Relaxed point defects in Bi2SeS2 (Pnma)

Each is one defect in a periodic cell, named by the atoms that it adds and removes. Nearby atoms may have rearranged, and its site needn't be the most stable one. Unless it was free, the lattice is the bulk crystal's, which may come from another functional.

Se in place of one Bi atom (Bi23S24Se13, charge +2, atomic moments summing to 0.6 μB), loosely relaxed in r2SCAN+rVV10:
60
Lattice="0 0 11.2583 11.7374 0 0 0 12.0858 0" pbc="T T T"
Bi 1.815 3.022 0.363
Bi 1.84 7.06 0.355
Bi 1.813 11.098 0.364
Se 7.246 2.743 0.728
Se 7.341 7.024 0.677
Se 7.299 11.254 0.75
S 11.175 3.024 1.439
S 11.187 7.055 1.428
S 11.175 11.095 1.449
S 2.503 1.016 2.109
S 2.481 5.034 2.109
Bi 5.971 5.011 2.137
Bi 5.962 9.044 2.12
S 2.475 9.075 2.11
Se 6.565 0.949 2.193
Bi 0.256 1.028 3.548
S 8.278 5.001 3.488
S 8.269 9.065 3.491
S 8.329 0.989 3.556
Bi 0.22 5.05 3.595
Bi 0.214 9.089 3.589
S 5.292 7.027 4.142
S 5.299 3.028 4.205
S 5.305 11.061 4.197
Se 1.495 3.046 5.05
Se 1.516 7.075 5.012
Se 1.495 11.101 5.043
Bi 7.72 7.039 5.221
Bi 7.63 3.123 5.378
Bi 7.635 10.947 5.373
Bi 4.055 1.012 5.884
Bi 4.024 5.037 5.981
Bi 4.021 9.071 5.994
Se 10.137 0.986 6.187
Se 10.215 5.043 6.219
Se 10.214 9.016 6.218
S 6.419 1.008 7.031
S 6.445 5.052 7.023
S 6.446 9.04 7.022
Bi 11.45 2.994 7.636
Bi 11.452 11.073 7.632
S 3.436 3.003 7.724
Bi 11.562 7.031 7.65
S 3.445 11.101 7.728
S 3.484 7.056 7.76
Bi 5.676 3.044 9.1
S 9.288 7.049 9.135
Bi 5.684 11.101 9.119
S 9.194 3.035 9.164
S 9.196 11.064 9.159
Bi 5.736 7.076 9.298
S 0.558 1.003 9.769
S 0.568 5.022 9.788
S 0.576 9.074 9.789
Se 4.407 1.036 10.573
Se 4.421 5.039 10.619
Se 4.419 9.117 10.628
Bi 9.927 1.004 10.871
Bi 9.95 5.065 10.891
Bi 9.955 9.025 10.882
